Relaxed structures from a DFT study of interstitial F at the 30° Shockley partial in Si (Fd-3m)

They can include metastable forms and reference structures, such as a clean host or a free molecule. Learned potentials proposed many of the starting structures, and made any amorphous part.

The defect in the perfect supercell (FSi576, net moment 0.9 μB), relaxed in r2SCAN:
577
Lattice="20.0042 -18.8602 0 20.0042 18.8602 0 0 0 15.3993" pbc="T T T"
Si 20.004 -16.5 0.001
Si 22.227 -15.717 0.001
Si 22.227 -13.359 0.001
Si 15.562 -13.343 0.001
Si 17.787 -12.564 0
Si 24.45 -12.576 0.001
Si 11.113 -10.207 0
Si 17.785 -10.209 0
Si 24.449 -10.217 0.001
Si 13.337 -9.425 0
Si 20.009 -9.427 0
Si 26.673 -9.435 0.002
Si 13.337 -7.069 0
Si 20.009 -7.071 -0.001
Si 26.678 -7.072 -0.001
Si 8.888 -6.285 0
Si 15.561 -6.286 0
Si 22.232 -6.285 0
Si 28.907 -6.293 0.005
Si 8.889 -3.929 0
Si 15.561 -3.93 0
Si 22.231 -3.928 0
Si 35.55 -3.923 0.004
Si 4.441 -3.145 -0.001
Si 11.113 -3.147 0
Si 17.785 -3.147 0
Si 24.452 -3.141 0.001
Si 4.441 -0.789 0
Si 11.113 -0.791 0
Si 17.785 -0.791 0
Si 24.45 -0.783 0
Si 37.785 -0.781 0.001
Si 31.101 -0.683 0.028
Si 0 0.001 0.001
Si 6.665 -0.007 0
Si 13.337 -0.009 0
Si 20.006 -0.002 0
Si 26.67 0.008 0.002
Si 33.346 0.038 0.009
Si 6.663 2.348 0.001
Si 13.338 2.347 0.001
Si 20.006 2.355 0
Si 26.671 2.366 0.001
Si 33.343 2.39 0.004
Si 8.887 3.127 0.001
Si 15.562 3.126 0.001
Si 22.227 3.143 0
Si 28.889 3.163 0.003
Si 35.569 3.163 0.002
Si 8.884 5.482 0.003
Si 15.566 5.481 0.004
Si 22.227 5.501 0
Si 28.892 5.517 0.001
Si 11.11 6.254 0.005
Si 17.783 6.278 0.001
Si 24.448 6.29 0
Si 31.116 6.298 0.001
Si 11.108 8.606 0.01
Si 17.784 8.636 0.002
Si 24.448 8.647 0
Si 13.353 9.325 0.029
Si 20.004 9.427 0
Si 26.669 9.435 0
Si 20.002 11.785 0
Si 26.669 11.791 0
Si 22.224 12.573 0
Si 22.222 14.93 -0.001
Si 31.077 -3.023 0.068
Si 13.376 11.664 0.068
Si 18.895 -15.712 1.926
Si 18.894 -13.355 1.925
Si 25.559 -13.364 1.926
Si 14.449 -12.563 1.926
Si 21.117 -12.572 1.926
Si 14.449 -10.207 1.926
Si 21.116 -10.215 1.925
Si 27.781 -10.224 1.926
Si 10.001 -9.425 1.925
Si 16.673 -9.426 1.925
Si 23.339 -9.43 1.926
Si 10.001 -7.069 1.925
Si 16.673 -7.07 1.925
Si 23.34 -7.072 1.925
Si 30.004 -7.086 1.931
Si 12.224 -6.286 1.925
Si 18.896 -6.287 1.925
Si 25.563 -6.287 1.925
Si 32.22 -6.293 1.916
Si 5.553 -3.929 1.924
Si 12.225 -3.93 1.925
Si 18.897 -3.931 1.925
Si 25.563 -3.928 1.924
Si 32.239 -3.923 1.917
Si 7.776 -3.146 1.925
Si 14.448 -3.147 1.925
Si 21.119 -3.144 1.925
Si 27.788 -3.143 1.922
Si 34.454 -3.13 1.93
Si 1.111 -0.786 1.925
Si 7.777 -0.79 1.925
Si 14.449 -0.791 1.925
Si 21.117 -0.787 1.925
Si 27.782 -0.78 1.924
Si 34.453 -0.772 1.927
Si 3.333 -0.001 1.925
Si 10 -0.008 1.926
Si 16.673 -0.008 1.926
Si 23.339 0.001 1.926
Si 36.677 0.008 1.926
Si 10 2.347 1.927
Si 16.674 2.347 1.927
Si 3.333 2.356 1.925
Si 23.338 2.359 1.925
Si 29.998 2.398 1.938
Si 36.676 2.366 1.925
Si 5.556 3.139 1.925
Si 12.225 3.127 1.928
Si 18.894 3.139 1.926
Si 25.559 3.148 1.926
Si 32.228 3.164 1.931
Si 12.226 5.481 1.932
Si 18.895 5.496 1.927
Si 25.56 5.506 1.925
Si 32.229 5.518 1.927
Si 14.456 6.245 1.938
Si 7.778 6.278 1.926
Si 21.116 6.286 1.925
Si 27.78 6.297 1.927
Si 21.115 8.643 1.926
Si 27.782 8.653 1.925
Si 10 9.416 1.928
Si 16.672 9.425 1.925
Si 23.337 9.431 1.925
Si 16.665 11.788 1.922
Si 23.335 11.788 1.925
Si 18.89 12.573 1.923
Si 25.557 12.576 1.924
Si 18.889 14.931 1.924
Si 21.113 15.717 1.924
Si 29.987 0.052 1.955
Si 14.467 8.592 1.956
Si 20.004 -16.501 3.85
Si 22.227 -15.717 3.85
Si 15.559 -13.353 3.85
Si 22.227 -13.359 3.85
Si 17.783 -12.57 3.85
Si 17.783 -10.213 3.85
Si 13.337 -7.069 3.85
Si 20.007 -7.073 3.85
Si 26.673 -7.076 3.85
Si 8.888 -6.285 3.85
Si 15.561 -6.287 3.85
Si 22.23 -6.287 3.85
Si 8.889 -3.929 3.85
Si 15.561 -3.931 3.85
Si 22.231 -3.93 3.85
Si 28.898 -3.931 3.848
Si 4.442 -3.143 3.849
Si 11.113 -3.147 3.85
Si 17.785 -3.149 3.849
Si 31.119 -3.143 3.845
Si 4.444 -0.786 3.85
Si 17.786 -0.794 3.849
Si 31.119 -0.779 3.849
Si 37.785 -0.782 3.85
Si 0 0.002 3.85
Si 6.667 -0.003 3.85
Si 20.006 -0.003 3.85
Si 22.227 3.143 3.85
Si 22.227 5.501 3.85
Si 24.448 6.29 3.85
Si 24.448 8.647 3.85
Si 13.335 9.423 3.85
Si 26.669 9.438 3.849
Si 13.336 11.787 3.845
Si 20 11.788 3.85
Si 26.669 11.793 3.849
Si 15.556 12.575 3.848
Si 22.223 12.574 3.849
Si 22.223 14.931 3.849
Si 17.781 15.72 3.849
Si 24.45 -12.575 3.85
Si 11.112 -10.206 3.85
Si 24.45 -10.218 3.85
Si 13.336 -9.425 3.85
Si 20.006 -9.429 3.85
Si 26.672 -9.434 3.85
Si 28.894 -6.289 3.852
Si 35.564 -3.927 3.851
Si 24.453 -3.143 3.85
Si 11.113 -0.791 3.85
Si 24.45 -0.785 3.851
Si 13.337 -0.01 3.851
Si 26.671 0.002 3.851
Si 33.339 0.01 3.852
Si 13.338 2.346 3.852
Si 6.667 2.354 3.85
Si 20.006 2.354 3.85
Si 26.671 2.362 3.85
Si 33.34 2.368 3.85
Si 8.89 3.137 3.85
Si 15.563 3.124 3.856
Si 28.887 3.167 3.861
Si 35.563 3.15 3.85
Si 8.89 5.494 3.851
Si 15.567 5.478 3.861
Si 28.89 5.521 3.855
Si 11.114 6.276 3.851
Si 17.783 6.282 3.851
Si 31.116 6.298 3.852
Si 11.115 8.634 3.853
Si 17.783 8.642 3.851
Si 20.004 9.43 3.851
Si 18.893 -15.714 5.774
Si 18.893 -13.357 5.774
Si 25.56 -13.362 5.775
Si 14.448 -12.568 5.774
Si 21.116 -12.573 5.775
Si 14.448 -10.211 5.774
Si 21.117 -10.215 5.774
Si 27.784 -10.22 5.775
Si 10 -9.422 5.774
Si 16.671 -9.428 5.774
Si 23.339 -9.431 5.775
Si 10.001 -7.067 5.774
Si 16.672 -7.071 5.775
Si 23.34 -7.073 5.775
Si 30.007 -7.078 5.775
Si 12.224 -6.285 5.775
Si 18.895 -6.288 5.775
Si 25.562 -6.288 5.775
Si 32.227 -6.288 5.774
Si 5.554 -3.928 5.774
Si 12.225 -3.93 5.775
Si 18.896 -3.932 5.775
Si 25.564 -3.93 5.775
Si 32.231 -3.929 5.775
Si 7.777 -3.144 5.774
Si 14.448 -3.148 5.775
Si 21.119 -3.145 5.775
Si 27.786 -3.143 5.774
Si 34.451 -3.138 5.774
Si 1.111 -0.785 5.774
Si 7.779 -0.788 5.774
Si 14.45 -0.793 5.775
Si 21.116 -0.788 5.775
Si 27.785 -0.785 5.774
Si 34.452 -0.78 5.774
Si 3.333 0 5.774
Si 10.002 -0.005 5.775
Si 16.674 -0.014 5.774
Si 23.337 0 5.774
Si 30.006 0.004 5.774
Si 36.675 0.004 5.774
Si 16.678 2.339 5.775
Si 3.333 2.357 5.774
Si 10.002 2.352 5.775
Si 23.337 2.358 5.774
Si 30.006 2.365 5.774
Si 36.675 2.362 5.774
Si 5.556 3.141 5.775
Si 12.225 3.134 5.775
Si 18.895 3.14 5.775
Si 25.558 3.146 5.774
Si 32.228 3.153 5.774
Si 12.226 5.492 5.775
Si 18.895 5.498 5.775
Si 25.559 5.505 5.774
Si 32.228 5.51 5.774
Si 7.779 6.282 5.775
Si 14.448 6.279 5.775
Si 21.117 6.286 5.775
Si 27.776 6.305 5.774
Si 14.448 8.64 5.775
Si 21.117 8.644 5.775
Si 27.78 8.658 5.775
Si 10.002 9.424 5.775
Si 16.67 9.429 5.775
Si 23.338 9.432 5.774
Si 16.668 11.787 5.774
Si 23.335 11.789 5.774
Si 18.89 12.574 5.774
Si 25.557 12.576 5.774
Si 18.891 14.932 5.774
Si 21.114 15.718 5.774
Si 20.004 -16.501 7.699
Si 22.227 -15.716 7.699
Si 15.559 -13.353 7.699
Si 22.227 -13.359 7.699
Si 17.783 -12.57 7.699
Si 24.45 -12.575 7.699
Si 11.112 -10.206 7.698
Si 17.783 -10.213 7.699
Si 24.45 -10.218 7.699
Si 13.336 -9.425 7.699
Si 20.006 -9.429 7.699
Si 26.673 -9.434 7.699
Si 13.337 -7.069 7.699
Si 20.007 -7.073 7.7
Si 26.673 -7.076 7.7
Si 8.888 -6.284 7.699
Si 15.561 -6.287 7.7
Si 22.23 -6.287 7.7
Si 28.894 -6.289 7.697
Si 8.889 -3.929 7.699
Si 15.561 -3.931 7.7
Si 22.231 -3.93 7.7
Si 28.898 -3.931 7.701
Si 35.564 -3.927 7.697
Si 4.442 -3.143 7.699
Si 11.113 -3.147 7.699
Si 17.785 -3.149 7.7
Si 24.454 -3.143 7.699
Si 31.118 -3.143 7.704
Si 4.444 -0.786 7.699
Si 11.113 -0.791 7.699
Si 17.785 -0.794 7.7
Si 24.45 -0.785 7.698
Si 31.119 -0.779 7.699
Si 37.786 -0.782 7.699
Si 0 0.002 7.699
Si 6.667 -0.003 7.699
Si 13.337 -0.009 7.699
Si 20.006 -0.003 7.699
Si 26.671 0.002 7.698
Si 33.339 0.01 7.696
Si 13.338 2.346 7.697
Si 6.667 2.354 7.699
Si 20.006 2.354 7.699
Si 26.671 2.362 7.699
Si 33.34 2.368 7.698
Si 8.89 3.137 7.699
Si 15.564 3.124 7.694
Si 22.227 3.143 7.7
Si 28.887 3.166 7.688
Si 35.563 3.15 7.699
Si 8.89 5.494 7.699
Si 15.567 5.477 7.688
Si 22.227 5.501 7.7
Si 28.89 5.52 7.693
Si 11.114 6.276 7.699
Si 17.783 6.283 7.699
Si 24.448 6.29 7.699
Si 31.116 6.299 7.697
Si 11.115 8.634 7.697
Si 17.783 8.642 7.698
Si 24.448 8.647 7.699
Si 13.336 9.423 7.7
Si 20.004 9.43 7.699
Si 26.668 9.438 7.7
Si 13.336 11.787 7.703
Si 20.001 11.788 7.699
Si 26.668 11.794 7.7
Si 15.556 12.575 7.701
Si 22.223 12.574 7.699
Si 22.223 14.932 7.699
Si 17.781 15.72 7.699
Si 18.895 -15.712 9.623
Si 18.894 -13.355 9.624
Si 25.559 -13.364 9.623
Si 14.449 -12.563 9.622
Si 21.117 -12.572 9.624
Si 14.449 -10.207 9.623
Si 21.117 -10.215 9.624
Si 27.781 -10.224 9.623
Si 10.001 -9.425 9.624
Si 16.673 -9.426 9.624
Si 23.339 -9.43 9.623
Si 10.001 -7.069 9.624
Si 16.673 -7.07 9.624
Si 23.341 -7.072 9.625
Si 30.004 -7.086 9.619
Si 12.224 -6.286 9.624
Si 18.896 -6.287 9.625
Si 25.564 -6.286 9.625
Si 32.22 -6.294 9.632
Si 5.553 -3.929 9.624
Si 12.225 -3.93 9.624
Si 18.897 -3.931 9.625
Si 25.564 -3.928 9.626
Si 32.238 -3.923 9.633
Si 7.776 -3.146 9.624
Si 14.448 -3.147 9.624
Si 21.119 -3.144 9.624
Si 27.789 -3.143 9.627
Si 34.454 -3.13 9.618
Si 1.111 -0.786 9.623
Si 7.777 -0.79 9.624
Si 14.449 -0.791 9.624
Si 21.118 -0.787 9.624
Si 27.782 -0.78 9.624
Si 34.454 -0.771 9.621
Si 3.333 -0.001 9.623
Si 10 -0.008 9.624
Si 16.672 -0.009 9.624
Si 23.339 0.001 9.623
Si 36.678 0.008 9.623
Si 29.988 0.052 9.594
Si 10 2.347 9.623
Si 16.674 2.347 9.622
Si 3.333 2.356 9.623
Si 23.338 2.359 9.624
Si 29.998 2.399 9.611
Si 36.676 2.366 9.623
Si 5.556 3.139 9.624
Si 12.225 3.127 9.622
Si 18.894 3.139 9.624
Si 25.559 3.148 9.623
Si 32.228 3.164 9.618
Si 12.226 5.481 9.619
Si 18.895 5.496 9.623
Si 25.56 5.506 9.623
Si 32.229 5.518 9.621
Si 14.456 6.245 9.611
Si 7.778 6.278 9.624
Si 21.115 6.286 9.624
Si 27.78 6.297 9.622
Si 14.467 8.592 9.594
Si 21.115 8.643 9.623
Si 27.781 8.653 9.623
Si 10.001 9.416 9.622
Si 16.672 9.425 9.625
Si 23.337 9.431 9.624
Si 16.666 11.788 9.627
Si 23.335 11.788 9.624
Si 18.89 12.573 9.625
Si 25.557 12.576 9.624
Si 18.89 14.931 9.624
Si 21.113 15.717 9.624
Si 20.004 -16.5 11.548
Si 22.227 -15.717 11.548
Si 22.227 -13.359 11.548
Si 15.562 -13.343 11.548
Si 17.786 -12.564 11.549
Si 24.45 -12.576 11.548
Si 11.113 -10.207 11.549
Si 17.785 -10.209 11.549
Si 24.45 -10.217 11.548
Si 13.337 -9.425 11.549
Si 20.009 -9.427 11.549
Si 26.673 -9.435 11.548
Si 13.337 -7.069 11.549
Si 20.009 -7.071 11.55
Si 8.888 -6.285 11.549
Si 15.561 -6.286 11.549
Si 22.232 -6.285 11.55
Si 28.908 -6.293 11.544
Si 8.888 -3.929 11.549
Si 15.561 -3.93 11.549
Si 22.23 -3.928 11.549
Si 35.55 -3.923 11.544
Si 4.441 -3.145 11.549
Si 11.113 -3.147 11.549
Si 17.785 -3.147 11.549
Si 24.452 -3.141 11.549
Si 31.078 -3.022 11.481
Si 4.441 -0.789 11.549
Si 11.113 -0.791 11.549
Si 17.785 -0.791 11.549
Si 24.45 -0.783 11.549
Si 37.785 -0.781 11.547
Si 31.101 -0.683 11.52
Si 0.001 0.001 11.548
Si 6.665 -0.007 11.549
Si 13.337 -0.009 11.549
Si 20.006 -0.002 11.549
Si 26.67 0.008 11.547
Si 33.346 0.039 11.539
Si 6.663 2.349 11.549
Si 13.337 2.347 11.549
Si 20.006 2.355 11.549
Si 26.671 2.366 11.548
Si 33.343 2.391 11.544
Si 8.887 3.127 11.548
Si 15.562 3.127 11.548
Si 22.227 3.143 11.549
Si 28.889 3.163 11.546
Si 35.57 3.163 11.547
Si 8.884 5.482 11.547
Si 15.565 5.481 11.546
Si 22.227 5.501 11.549
Si 28.892 5.518 11.548
Si 11.11 6.254 11.545
Si 17.783 6.278 11.549
Si 24.448 6.29 11.549
Si 31.116 6.298 11.548
Si 11.108 8.606 11.54
Si 17.784 8.636 11.547
Si 24.448 8.647 11.549
Si 13.354 9.325 11.521
Si 20.004 9.427 11.549
Si 26.669 9.435 11.549
Si 13.377 11.665 11.48
Si 20.002 11.785 11.548
Si 26.669 11.791 11.549
Si 22.223 12.573 11.549
Si 22.222 14.93 11.549
Si 26.679 -7.072 11.55
Si 28.9 -3.923 11.561
Si 15.555 12.567 11.561
Si 17.775 15.716 11.55
Si 18.908 -15.695 13.474
Si 25.546 -13.38 13.475
Si 18.902 -13.342 13.474
Si 14.449 -12.563 13.474
Si 21.123 -12.565 13.474
Si 27.747 -10.266 13.475
Si 14.449 -10.208 13.474
Si 21.121 -10.209 13.474
Si 10.001 -9.425 13.474
Si 16.673 -9.426 13.474
Si 23.343 -9.426 13.474
Si 29.927 -7.19 13.475
Si 10.001 -7.069 13.474
Si 16.673 -7.07 13.474
Si 23.344 -7.07 13.474
Si 32.229 -6.861 13.473
Si 12.224 -6.286 13.474
Si 18.896 -6.286 13.474
Si 25.568 -6.284 13.474
F 32.241 -5.108 13.474
Si 5.553 -3.93 13.474
Si 12.225 -3.93 13.474
Si 18.896 -3.93 13.475
Si 25.561 -3.926 13.474
Si 32.23 -3.357 13.475
Si 7.776 -3.146 13.474
Si 14.448 -3.147 13.474
Si 21.119 -3.143 13.475
Si 27.78 -3.13 13.474
Si 34.532 -3.021 13.473
Si 1.106 -0.789 13.474
Si 7.777 -0.79 13.474
Si 14.449 -0.791 13.474
Si 21.117 -0.786 13.474
Si 27.78 -0.772 13.474
Si 34.486 -0.681 13.473
Si 3.329 -0.006 13.474
Si 10 -0.008 13.474
Si 16.673 -0.009 13.474
Si 23.339 0.002 13.474
Si 29.994 0.038 13.474
Si 36.712 0.051 13.474
Si 3.326 2.349 13.474
Si 10 2.348 13.474
Si 16.674 2.347 13.474
Si 23.338 2.359 13.474
Si 30 2.39 13.474
Si 36.692 2.398 13.474
Si 5.548 3.127 13.474
Si 12.225 3.128 13.474
Si 18.894 3.138 13.475
Si 25.56 3.148 13.474
Si 32.229 3.161 13.474
Si 12.225 5.483 13.475
Si 18.894 5.496 13.474
Si 25.56 5.506 13.474
Si 32.229 5.516 13.474
Si 7.763 6.248 13.474
Si 14.454 6.254 13.475
Si 21.116 6.285 13.474
Si 27.78 6.297 13.474
Si 14.46 8.605 13.475
Si 21.115 8.643 13.474
Si 27.781 8.653 13.474
Si 9.969 9.329 13.475
Si 16.674 9.416 13.474
Si 23.337 9.431 13.474
Si 16.674 11.774 13.474
Si 23.335 11.788 13.474
Si 18.893 12.57 13.474
Si 25.558 12.574 13.474
Si 18.886 14.928 13.474
Si 21.11 15.714 13.474
Si 28.898 -3.923 15.387
Si 15.554 12.567 15.387
Si 17.774 15.716 15.397
